Relaxed structures: amorphous Zr73Y27 oxynitride with 24% N

A learned potential made each cell by melting and quenching, and DFT then relaxed it at 0 K.

A cell of the glass, with its volume free (N14O46Y10Zr26), relaxed in r2SCAN+rVV10:
96
Lattice="10.93 0 0 0 10.93 0 0 0 10.93" pbc="T T T"
O 3.961 3.73 0.107
O 9.974 5.837 0.224
O 0.878 3.291 0.311
O 1.635 6.247 0.308
O 7.61 7.727 0.261
Zr 10.624 1.579 0.477
Zr 7.75 3.316 0.594
N 7.001 5.13 0.926
O 9.998 8.46 0.884
Zr 2.487 10.623 0.934
Zr 4.968 5.356 1.015
Y 5.914 8.777 1.015
N 9.2 0.053 1.115
Zr 4.759 2.128 1.149
Zr 2.823 7.532 1.541
Zr 0.648 4.85 1.569
O 9.33 2.678 1.74
O 3.934 9.331 1.818
O 0.817 0.526 1.913
Y 8.658 6.707 2.003
O 6.601 2.394 2.1
O 1.407 8.857 2.162
O 6.294 10.679 2.228
N 3.401 1.051 2.278
Zr 10.412 9.734 2.451
Zr 7.975 0.793 2.589
O 4.587 3.834 2.602
O 10.005 5.069 2.803
N 4.318 6.464 2.751
O 1.713 6.24 2.882
O 6.955 7.778 3.145
N 1.604 3.595 3.177
O 9.768 7.99 3.528
Zr 1.792 1.571 3.563
Zr 3.096 4.85 3.804
Y 4.595 10.666 3.757
N 8.924 10.49 3.961
Y 6.26 3.442 4.076
Zr 9.744 3.558 4.17
O 0.737 10.077 4.174
O 10.798 1.755 4.314
O 8.149 2.165 4.258
Zr 5.134 7.596 4.357
Y 1.265 7.855 4.377
O 7.954 4.773 4.537
Zr 8.129 8.688 4.72
O 5.633 1.433 4.9
N 3.431 8.735 4.873
O 6.222 9.415 5.009
N 2.948 0.793 5.18
Zr 10.47 0.075 5.446
O 4.365 3.752 5.389
O 2.66 5.737 5.583
O 5.714 6.179 5.582
O 10.3 4.162 5.954
Y 7.393 0.849 6.086
O 0.14 7.184 6.057
O 8.429 7.365 6.299
Zr 4.178 1.911 6.43
Zr 8.017 5.37 6.487
O 8.95 9.903 6.513
Zr 2.813 9.951 6.46
N 0.818 9.858 6.861
O 10.49 1.392 7.033
N 7.892 2.902 7.029
Zr 4.531 5.2 6.991
Y 1.013 5.491 7.141
Zr 10.199 8.361 7.42
N 5.738 1.068 7.628
O 2.812 0.921 7.946
Zr 9.771 3.159 8.017
O 4.294 3.369 8.008
N 6.44 5.171 8.001
O 9.452 5.297 7.986
O 3.152 5.887 8.236
N 3.891 9.177 8.165
O 0.932 3.569 8.298
Zr 0.611 0.36 8.469
Zr 6.486 3.082 8.512
O 0.976 7.309 8.566
Zr 4.896 10.773 9.033
O 9.268 7.703 9.148
O 10.555 9.732 9.235
Zr 3.152 7.637 9.286
O 9.974 1.564 9.498
Y 2.522 2.836 9.575
O 8.323 3.674 9.622
Y 8.031 6.002 9.72
O 6.386 9.967 10.091
O 1.425 0.824 10.341
Y 8.603 9.583 10.334
Zr 0.132 7.473 10.416
O 6.272 2.293 10.474
O 3.97 0.737 10.645
O 2.069 8.777 10.657
N 4.389 7.107 10.922

A cell of the glass, with its volume free (N15O48Y11Zr27), relaxed in r2SCAN+rVV10:
101
Lattice="11.0606 0 0 0 11.0606 0 0 0 11.0606" pbc="T T T"
Zr 2.764 3.202 0.013
Zr 10.472 3.438 0.327
O 7.884 7.836 0.345
O 2.064 9.773 0.256
Zr 9.398 6.37 0.474
N 5.265 8.04 0.635
Y 7.039 4.005 0.7
O 2.475 6.927 0.78
O 7.484 10.323 0.772
Zr 6.109 0.936 0.982
Zr 1.136 0.314 1.163
N 10.661 7.905 1.233
O 5.3 5.356 1.277
N 10.084 10.846 1.264
O 10.848 5.186 1.479
Y 3.639 9.13 1.648
N 0.253 2.136 1.728
O 8.929 3.191 1.868
N 8.048 5.679 1.916
N 2.658 3.629 1.966
Zr 6.43 7.088 2.05
Zr 9.096 9.125 1.988
O 5.885 2.621 2.147
Zr 1.127 6.832 2.216
Zr 9.552 1.409 2.799
O 5.007 10.681 2.822
N 2.22 0.362 2.91
O 7.553 0.622 3.003
Y 4.163 4.839 3.028
O 4.633 7.208 3.164
O 2.096 8.484 3.15
Zr 1.483 2.567 3.341
N 7.43 8.471 3.283
Zr 9.313 4.725 3.376
O 10.536 6.475 3.838
O 9.861 9.23 3.818
Zr 6.68 2.387 4.024
O 2.428 5.915 3.993
Zr 6.621 10.107 4.098
N 10.803 1.064 4.347
Zr 3.753 0.314 4.426
O 5.754 4.16 4.426
Y 0.716 10.045 4.392
N 8.592 2.897 4.476
N 0.201 3.881 4.482
O 3.179 2.345 4.74
O 8.049 5.681 4.712
Zr 3.484 7.722 4.82
O 4.975 9.333 5.067
Y 9.023 7.589 5.188
N 5.812 0.986 5.292
Zr 0.755 5.758 5.348
O 1.539 7.737 5.574
O 2.568 10.282 5.573
Zr 10.234 2.463 5.764
O 5.097 6.713 5.769
Zr 6.478 5.271 5.968
O 7.529 9.792 6.206
O 10.876 9.525 6.536
Zr 2.795 3.186 6.594
O 10.354 6.332 6.633
O 1.114 2.037 6.727
O 7.387 7.168 6.841
O 1.738 4.861 6.945
O 4.693 4.166 6.972
Zr 5.683 8.435 6.99
Zr 6.665 0.576 7.095
O 3.667 8.229 7.053
N 8.892 1.1 7.337
Zr 1.801 8.903 7.29
O 7.491 4.493 7.594
Zr 9.309 10.215 7.569
O 10.165 3.522 7.709
O 5.361 10.362 8.014
O 3.392 2.189 8.232
O 6.5 2.145 8.312
Y 0.176 5.458 8.515
O 1.982 10.527 8.476
Y 0.712 1.379 8.729
Zr 8.514 2.977 8.731
O 1.369 7.519 8.7
Zr 5.079 3.549 8.84
Y 7.767 6.295 8.848
O 5.886 7.688 8.986
O 7.923 9.99 9.132
O 10.481 10.46 9.293
Y 3.763 0.319 9.394
O 9.853 7.045 9.564
O 3.504 4.561 9.767
O 6.146 4.984 9.841
O 10.023 1.913 10.005
O 0.95 3.809 10.089
N 8.969 4.555 10.248
Y 0.47 8.661 10.28
Zr 6.393 9.125 10.455
Zr 8.871 0.232 10.571
O 2.002 1.312 10.6
Y 4.36 6.387 10.555
O 4.635 2.231 10.652
N 7.497 1.776 10.816
O 4.985 10.574 10.994

A cell of the glass, with its volume free (N14O46Y10Zr26), relaxed in r2SCAN+rVV10:
96
Lattice="10.9358 0 0 0 10.9358 0 0 0 10.9358" pbc="T T T"
Zr 2.997 10.001 0.019
Zr 10.15 7.158 0.13
N 4.254 5.518 0.225
Zr 9.035 2.935 0.363
O 10.875 2.043 0.488
O 10.058 4.928 0.457
N 3.535 8.089 0.854
Y 7.775 9.538 0.893
Zr 1.878 2.433 1.076
Zr 2.362 6.32 1.171
N 7.077 3.039 1.28
O 1.322 10.115 1.341
Zr 5.129 3.992 1.408
O 6.421 0.239 1.544
O 6.156 7.85 1.452
N 8.826 7.589 1.631
N 1.75 4.348 1.869
O 4.02 2.367 1.959
O 3.873 10.404 2.034
O 9.498 10.413 1.972
N 0.544 6.97 2.187
O 9.511 2.987 2.454
Zr 10.757 4.945 2.623
Zr 4.529 8.405 2.756
N 1.295 1.625 2.851
Zr 7.447 6.72 2.922
N 6.148 4.921 2.993
O 3.526 6.539 3.088
Zr 10.19 8.548 3.098
Zr 5.169 0.811 3.202
Zr 10.264 1.017 3.165
Zr 2.109 10.656 3.201
Zr 7.629 3.422 3.273
O 8.762 5.265 3.511
O 5.794 9.895 3.929
O 8.382 8.393 4.101
O 3.052 8.989 4.105
N 0.244 10.158 4.089
O 6.595 1.942 4.224
Y 2.421 3.081 4.187
N 5.861 7.28 4.306
O 0.348 4.225 4.441
N 3.531 0.73 4.529
O 4.483 3.417 4.631
Zr 4.907 5.401 4.722
Y 1.992 7.18 4.661
O 10.742 7.283 4.765
N 9.675 1.613 4.993
Zr 6.76 8.696 5.314
O 2.895 5.329 5.404
Zr 10.518 3.065 6.048
Zr 3.405 10.128 6.031
O 1.641 2.867 6.275
Y 10.54 10.626 6.309
Y 5.439 2.47 6.377
O 5.842 4.883 6.427
Zr 10.027 6.83 6.534
O 2.638 8.238 6.476
O 7.985 7.316 6.721
O 5.418 9.36 6.728
O 1.697 10.812 6.843
O 9.615 4.758 6.856
O 7.457 2.886 7.206
Zr 2.349 4.695 7.27
O 10.545 8.582 7.363
O 8.517 10.565 7.434
O 4.115 0.584 7.46
O 0.809 6.06 7.458
O 10.506 1.598 7.698
O 3.867 3.351 7.849
Y 7.619 5.091 7.778
Y 2.152 1.59 8.184
Zr 8.452 1.51 8.327
O 3.326 5.999 8.452
Y 1.873 7.884 8.463
Y 8.522 8.629 8.547
Zr 5.35 10.247 8.598
O 6.439 1.003 8.723
O 1.297 3.707 8.803
N 9.403 6.552 9.118
Zr 10.629 4.909 9.24
O 9.011 3.585 9.302
Zr 4.664 4.715 9.282
O 6.18 6.012 9.261
O 3.975 8.763 9.293
O 1.41 9.639 9.681
O 6.656 8.975 9.796
O 1.12 6.464 10.329
O 4.685 0.11 10.38
N 8.426 1.094 10.433
O 2.195 1.152 10.398
O 5.22 3.106 10.383
O 9.563 9.07 10.422
Zr 5.142 7.489 10.571
Zr 6.291 1.396 10.831
Y 10.833 10.85 10.781
